Relaxed surfaces of La2Re2O7 (Fd-3m)

Miller indices refer to the conventional cell with roughly a = 10.6 Å. A slab's termination, or an adsorbate's site, needn't be the most stable one. Unless it was free, the lattice is the bulk crystal's, which may come from another functional.

A (110) slab (16 La, 56 O and 16 Re atoms, net moment 4 μB), relaxed in r2SCAN:
88
Lattice="7.4834 0 0 0 10.5766 0 0 0 30.6067" pbc="T T F"
La 3.74 9.779 7.89
O 2.066 7.837 8.144
O 5.405 7.86 8.142
O 7.475 1.212 8.476
O 3.736 1.423 8.481
O 1.948 10.119 9.316
O 5.519 10.132 9.334
Re 7.477 10.139 9.435
La 1.881 2.5 9.546
La 5.589 2.489 9.538
O 7.466 3.769 9.585
O 3.742 4.078 9.756
Re 1.787 8.088 9.877
Re 5.686 8.094 9.883
O 7.479 7.26 10.011
O 3.735 8.608 10.084
O 2.187 6.49 10.926
O 5.289 6.488 10.923
La 0.001 5.174 11.338
Re 3.742 5.156 11.408
O 1.605 9.115 11.617
O 5.881 9.114 11.62
La 3.74 10.53 11.561
Re 0.004 10.463 11.657
O 1.538 1.244 11.801
O 6.004 1.254 11.836
O 2.194 3.917 11.874
O 5.221 3.909 11.929
O 3.733 6.049 13.326
O 0.002 6.484 13.348
O 3.742 1.775 13.384
Re 1.872 2.566 13.37
Re 5.617 2.562 13.368
O -0.001 3.323 13.396
O 3.735 9.241 13.439
La 1.877 7.82 13.573
La 5.6 7.816 13.57
O 0.001 9.615 13.594
O 1.487 1.211 14.869
O 5.937 1.196 14.913
O 2.226 3.888 14.855
O 5.289 3.879 14.891
Re 3.738 5.211 15.231
La 7.471 5.159 15.223
La 3.754 10.447 15.384
Re 0.004 10.499 15.376
O 2.255 6.499 15.737
O 5.288 6.484 15.693
O 5.936 9.167 15.716
O 1.516 9.176 15.752
La 1.864 2.531 17.034
La 5.626 2.528 17.037
O 3.741 4.327 17.012
O 0.007 3.953 17.168
O -0.001 7.063 17.223
Re 1.869 7.854 17.237
Re 5.608 7.85 17.239
O 3.742 8.611 17.211
O 0.009 0.761 17.281
O 3.739 1.196 17.258
O 1.548 9.205 18.733
O 6.004 9.198 18.678
O 2.204 6.532 18.805
O 5.221 6.543 18.771
Re 3.738 5.174 18.95
O 2.137 3.827 18.99
O 5.344 3.826 18.987
La 0.001 5.241 19.046
Re -0.001 10.444 19.199
La 3.741 10.463 19.269
O 1.555 1.202 19.68
O 5.936 1.2 19.684
O 0.007 3.32 20.523
O 3.746 1.972 20.596
Re 1.955 2.8 20.73
Re 5.539 2.805 20.724
O 0 9.366 20.851
O 3.759 9.058 21.022
La 1.86 7.789 21.061
La 5.636 7.777 21.069
Re 3.748 4.851 21.172
O 1.793 4.831 21.291
O 5.706 4.844 21.272
O 3.75 6.5 22.131
O 0.006 6.712 22.126
O 1.675 2.549 22.463
O 5.82 2.572 22.465
La 0.001 4.49 22.717

A (110) slab (16 La, 56 O and 16 Re atoms, net moment 1.5 μB), relaxed in r2SCAN with the first 30 atoms held:
88
Lattice="7.4834 0 0 0 10.5766 0 0 0 29.1169" pbc="T T F"
O 2.196 6.61 13.116
O 5.241 6.61 13.07
O 1.545 9.254 13.116
O 5.984 9.254 13.07
La 3.733 0 13.442
Re 7.481 0 13.442
La 0.009 5.288 13.442
Re 3.744 5.288 13.442
O 1.545 1.322 13.767
O 5.984 1.322 13.813
O 2.196 3.966 13.767
O 5.241 3.966 13.813
O 3.742 1.832 15.312
Re 1.871 2.644 15.314
Re 5.613 2.644 15.31
O 0 3.456 15.312
O 3.742 6.1 15.312
O 0 6.61 15.312
La 1.871 7.932 15.303
La 5.613 7.932 15.322
O 3.742 9.254 15.312
O 0 9.765 15.312
O 1.499 1.322 16.811
O 2.243 3.966 16.811
O 5.938 1.322 16.858
O 5.287 3.966 16.858
Re 0.002 0 17.183
La 3.751 0 17.183
Re 3.74 5.288 17.183
La 7.474 5.288 17.183
O 0.005 6.579 7.711
O 3.736 9.286 7.711
La 1.871 7.932 7.807
La 5.613 7.932 7.808
O 3.738 6.462 7.889
O 0.004 9.403 7.889
O 3.737 2.237 8.455
Re 1.871 2.644 8.499
Re 5.613 2.644 8.492
O 0.004 3.051 8.455
O 1.487 0.889 8.868
O 5.981 0.875 8.868
O 2.255 4.399 8.868
O 5.244 4.414 8.868
La 7.481 5.396 9.591
Re 3.749 5.531 9.599
Re 7.476 10.333 9.599
La 3.744 10.469 9.591
O 2.201 6.661 10.105
O 5.327 6.663 10.063
O 1.541 9.204 10.105
O 5.898 9.202 10.063
O 7.475 0.785 11.486
O 3.749 1.3 11.537
O 7.476 3.988 11.537
O 3.75 4.503 11.486
O 0.002 7.148 11.604
Re 1.871 7.932 11.609
Re 5.613 7.932 11.612
O 3.74 8.717 11.604
La 1.871 2.644 11.71
La 5.613 2.644 11.721
O 5.279 6.613 17.455
O 5.946 9.252 17.455
O 2.266 6.62 17.559
O 1.476 9.244 17.559
O 7.465 0.939 19.002
O 3.76 4.349 19.002
O 0.007 7.086 19.03
Re 5.613 7.932 19.006
O 3.735 8.778 19.03
Re 1.871 7.932 19.055
O 3.747 1.181 19.211
O 7.478 4.107 19.211
La 5.613 2.644 19.335
La 1.871 2.644 19.37
O 5.136 6.626 20.37
O 6.089 9.239 20.37
O 2.324 6.683 20.532
O 1.417 9.182 20.532
Re 3.695 5.296 20.694
Re 0.046 10.569 20.694
La 7.413 5.535 20.933
La 3.812 10.33 20.933
O 1.644 1.06 21.141
O 2.098 4.228 21.141
O 5.909 1.063 21.156
O 5.316 4.225 21.156

A (211) slab (24 La, 84 O and 24 Re atoms, net moment 2 μB), relaxed in r2SCAN:
132
Lattice="7.4834 0 0 0 18.3266 0 0 0 28.6067" pbc="T T F"
O 3.021 17.894 7.773
O 5.87 18.141 7.852
O 2.796 3.617 8.24
La 1.999 5.597 8.18
O 6.091 3.343 8.296
O 3.791 6.865 8.583
La 4.41 9.097 8.594
La 0.702 0.246 8.74
O 4.412 11.365 8.659
O 1.148 16.211 8.67
Re 3.059 16.212 8.831
Re 4.497 18.267 8.969
O 0.601 10.855 9.132
O 0.764 7.346 9.617
O 0.722 2.606 9.74
O 2.95 14.494 9.746
O 3.068 1.081 9.902
O 6.204 9.168 9.93
La 6.158 12.238 9.923
O 5.93 14.702 9.879
O 5.966 1.161 9.982
Re 6.33 3.072 9.966
O 2.651 9.497 9.962
La 2.592 12.079 9.961
Re 2.61 3.028 10.098
Re 0.687 9.236 10.097
O 6.719 4.95 10.438
O 2.228 4.999 10.424
O 4.517 3.545 10.622
O 4.743 17.382 10.748
La 4.559 6.205 10.852
O 0.65 13.05 10.926
Re 4.4 15.305 10.892
La 0.512 15.355 10.874
O 0.673 17.76 10.893
Re 0.715 6.082 11.221
O 4.391 13.274 11.384
O 4.42 8.617 11.615
O 6.679 2.638 12.021
O 2.219 7.148 11.98
O 6.632 7.109 11.968
Re 2.469 9.161 11.983
Re 6.404 9.156 11.965
O 2.271 2.52 12.069
La 2.639 18.237 12.055
La 6.419 0.112 12.237
O 2.891 11.186 12.203
O 5.93 11.158 12.15
O 3.017 15.719 12.303
O 5.848 15.771 12.309
O 0.734 5.021 12.914
O 0.685 9.618 12.932
O 4.445 5.404 13.051
Re 4.451 12.234 13.094
La 0.668 12.259 13.097
O 4.423 0.741 13.229
La 4.419 3.074 13.175
Re 0.714 3.022 13.325
O 0.68 14.856 13.554
O 0.763 1.065 13.698
O 5.999 8.736 13.925
O 2.891 8.782 13.935
O 2.903 13.257 13.964
O 5.923 13.297 13.991
La 2.585 6.139 14.239
Re 2.557 15.277 14.242
La 6.329 6.092 14.253
Re 6.289 15.28 14.252
O 2.171 17.247 14.517
O 6.642 17.296 14.507
O 2.253 3.498 14.58
O 6.626 3.457 14.561
O 4.523 11.176 14.808
O 4.421 15.695 14.953
Re 4.459 9.212 15.17
La 0.68 9.163 15.322
O 0.683 11.508 15.283
O 0.703 6.835 15.449
Re 0.699 18.323 15.394
La 4.406 18.289 15.395
O 4.42 2.611 15.569
O 4.47 7.219 15.591
La 2.703 12.152 16.225
O 2.18 14.776 16.193
O 6.726 14.819 16.182
O 6.621 1.042 16.294
O 2.171 1.075 16.343
O 6.016 9.711 16.438
La 6.379 12.357 16.433
Re 2.658 3.072 16.535
Re 6.207 3.066 16.506
O 2.886 5.126 16.532
O 5.952 5.084 16.516
O 2.934 9.596 16.473
O 0.67 3.613 16.881
O 0.618 17.262 17.097
Re 4.452 6.147 17.274
La 0.811 6.004 17.638
O 4.425 12.764 17.624
Re 0.667 15.265 17.594
O 4.381 17.521 17.559
La 4.252 15.216 17.662
O 1.083 13.22 17.807
O 0.762 8.665 17.875
O 5.972 7.233 18.068
O 2.978 7.289 18.08
Re 4.415 2.99 18.401
Re 6.34 9.198 18.399
O 2.161 11.081 18.449
La 6.324 0.114 18.541
O 6.379 2.716 18.523
Re 2.579 9.157 18.504
O 2.455 3.107 18.57
La 2.402 18.287 18.575
O 4.452 9.601 18.742
O 6.825 11.102 18.68
O 2.219 15.916 18.652
O 6.583 16.035 18.728
O 4.521 4.894 18.887
O 4.327 1.373 19.36
Re 0.755 12.267 19.469
Re 6.802 14.315 19.635
O 0.653 0.86 19.844
La 4.43 11.994 19.767
La 0.653 3.111 19.893
O 0.045 5.366 19.917
O 4.892 14.292 19.875
O 6.525 8.615 20.243
O 2.309 9.003 20.187
La 5.739 6.606 20.309
O 2.131 12.483 20.583
O 6.902 12.687 20.77

A (210) slab (24 La, 84 O and 24 Re atoms, net moment 4 μB), relaxed in r2SCAN with the first 50 atoms held:
132
Lattice="10.5831 0 0 5.2915 11.8264 0 0 0 29.6086" pbc="T T F"
O 3.969 1.977 12.141
O 6.614 1.315 12.324
O 3.969 7.685 12.552
O 7.14 7.685 12.552
O 11.38 7.685 12.552
O 1.323 2.228 12.781
O 9.26 1.565 12.964
La 2.652 0 13.138
La 5.285 5.907 13.15
Re 10.584 5.911 13.143
Re 13.227 11.823 13.145
O 11.906 10.285 13.265
O 9.26 9.593 13.507
O 3.508 4.136 13.735
O 6.614 4.136 13.735
O 9.72 4.136 13.735
O 14.552 10.506 13.964
O 6.614 9.814 14.206
La 5.285 2.365 14.321
Re 10.584 2.361 14.328
Re 7.936 8.276 14.326
La 13.235 8.272 14.333
O 9.26 6.707 14.507
O 11.906 6.044 14.69
O 0.797 0.588 14.918
O 3.969 0.588 14.918
O 7.14 0.588 14.918
O 6.614 6.957 15.147
O 3.969 6.295 15.33
Re 2.644 4.726 15.511
La 7.944 4.729 15.504
Re 5.293 10.64 15.509
La 10.577 10.637 15.516
O 11.906 3.188 15.631
O 9.26 2.496 15.873
O 4.429 8.865 16.102
O 8.8 8.865 16.102
O 11.906 8.865 16.102
O 3.969 3.409 16.33
O 6.614 2.717 16.572
La 2.652 1.175 16.699
Re 7.936 1.179 16.692
Re 5.293 7.091 16.694
La 10.577 7.094 16.687
O 14.552 11.436 16.873
O 6.614 10.774 17.056
O 6.089 5.317 17.285
O 9.26 5.317 17.285
O 12.432 5.317 17.285
O 11.906 11.687 17.513
O 5.934 8.707 7.123
O 9.233 9.872 7.795
O 12.709 9.925 8.109
O 6.582 4.27 8.204
La 10.63 8.428 8.445
La 7.309 2.039 8.482
Re 5.333 8.179 8.612
O 4.618 1.198 8.826
O 9.087 0.187 8.901
O 3.898 3.83 8.855
O 1.84 1.003 8.996
O 4.757 6.484 8.978
O 11.855 6.47 8.998
O 8.906 6.658 9.06
La 8.178 10.735 9.432
Re 3.114 2.273 9.556
Re 5.448 4.664 9.598
La 10.347 4.945 9.627
Re 13.26 10.655 9.61
O 6.663 0.211 9.829
O 4.132 9.217 9.756
O 8.984 2.921 9.856
O 6.662 8.557 9.968
O 1.467 3.227 10.183
O 6.12 2.941 10.368
O 11.985 9.344 10.516
La 10.548 1.185 10.581
O 9.309 8.695 10.641
Re 5.096 1.203 10.738
La 13.218 6.932 10.694
Re 8.003 7.157 10.742
O 6.644 5.588 10.832
O 4.013 4.907 11.196
O 6.59 11.267 11.335
O 14.023 11.145 11.401
O 9.704 11.226 11.375
O 9.232 5.795 11.622
Re 2.633 3.51 11.839
O 11.938 5.111 11.866
La 7.981 3.436 11.962
La 5.349 9.499 12.04
Re 10.612 9.456 11.991
O 9.313 11.009 17.464
La 13.296 9.552 17.845
La 10.616 3.537 17.88
Re 5.286 3.564 17.851
O 6.682 7.893 17.944
Re 7.96 9.484 17.924
O 3.951 7.315 18.163
O 8.953 1.708 18.371
O 4.401 1.768 18.394
O 1.425 1.804 18.62
O 9.324 8.076 18.634
O 11.975 7.554 18.835
Re 10.381 11.768 19.003
Re 13.089 5.856 19.116
O 3.899 4.328 19.162
La 10.535 0.028 19.309
La 8.123 5.976 19.337
O 11.412 10.09 19.468
O 6.789 9.797 19.592
O 6.406 3.673 19.655
O 9.083 3.912 19.789
O 6.553 0.909 19.925
Re 7.884 2.358 19.866
La 5.193 8.126 20.001
O 14.343 10.084 19.965
Re 10.8 8.314 20.191
Re 8.42 10.697 20.203
La 2.968 2.079 20.286
O 10.345 6.385 20.649
O 3.662 6.523 20.649
Re 11.687 5.03 20.658
O 1.841 0.139 20.849
O 4.516 0.104 20.942
O 8.946 1.013 20.877
O 6.434 6.379 20.936
O 9.251 9.185 20.948
La 4.932 4.834 21.237
La 12.651 11.024 21.277
O 2.263 3.973 21.626
O 11.932 8.72 21.569

A (111) slab (16 La, 56 O and 16 Re atoms), relaxed in r2SCAN with the first 36 atoms held:
88
Lattice="7.4834 0 0 0 12.9562 0 0 0 26.3685" pbc="T T F"
O 5.938 3.044 11.444
O 2.196 9.523 11.444
O 0 0.41 11.473
O 1.499 3.018 11.482
O 3.742 6.888 11.473
O 5.241 9.496 11.482
Re 1.871 1.074 11.94
Re 5.613 1.071 11.943
Re 0.002 4.312 11.942
La 3.751 4.312 11.942
Re 1.871 7.55 11.943
Re 5.613 7.552 11.94
La 0.009 10.79 11.942
Re 3.744 10.79 11.942
O 3.742 1.735 12.41
O 1.499 5.606 12.402
O 5.938 5.579 12.44
O 0 8.213 12.41
O 2.196 12.057 12.44
O 5.241 12.084 12.402
O 5.984 1.286 13.929
O 0 3.894 13.938
O 2.243 7.764 13.929
O 3.742 10.372 13.938
O 1.545 1.259 13.967
O 5.287 7.737 13.967
O 3.742 4.31 14.232
O 0 10.788 14.232
La 3.733 2.151 14.996
Re 7.481 2.151 14.996
La 1.871 5.384 15.003
La 5.613 5.395 14.989
Re 3.74 8.629 14.996
La 7.474 8.629 14.996
La 1.871 11.873 14.989
La 5.613 11.862 15.003
O 3.693 1.668 8.021
O 1.577 5.554 8.02
O 6.03 5.606 7.997
O 0 8.225 8.046
O 2.263 12.111 7.999
O 5.154 12.101 8.023
O 0.008 2.156 8.106
O 3.733 8.651 8.101
La 1.807 3.333 8.829
La 3.696 6.5 8.844
Re 7.467 6.49 8.843
Re 3.746 12.953 8.813
La 0.064 0.072 8.94
La 5.675 3.237 8.918
La 5.574 9.639 8.936
La 1.884 9.666 8.892
O 3.756 4.304 9.633
O 7.464 10.814 9.625
O 5.284 0.894 9.943
O 2.316 0.781 10.029
O 0.021 4.766 9.988
O 1.535 7.295 9.976
O 5.965 7.351 9.981
O 3.725 11.257 10.003
O 7.469 0.371 15.906
O 1.581 3.065 15.896
O 5.911 3.101 15.936
O 5.312 9.526 15.905
O 0.008 6.471 15.979
O 3.73 6.829 15.981
O 2.17 9.515 15.972
O 3.749 12.937 15.983
O 3.843 2.541 17.582
O 2.262 5.231 17.561
O 5.317 5.164 17.628
O 0.083 9.03 17.641
O 1.572 11.632 17.648
O 5.999 11.677 17.644
Re 5.789 3.149 17.88
Re 3.851 6.54 17.896
Re 2.035 9.671 17.899
Re 1.967 3.215 18.039
Re 0.103 0.004 18.062
Re 5.687 9.696 18.099
La 3.815 0.012 18.248
La 0.11 6.438 18.233
O 1.581 1.297 18.332
O 0.084 3.854 18.348
O 5.304 7.738 18.399
O 2.341 7.761 18.413
O 3.798 10.334 18.414
O 6.046 1.307 18.458
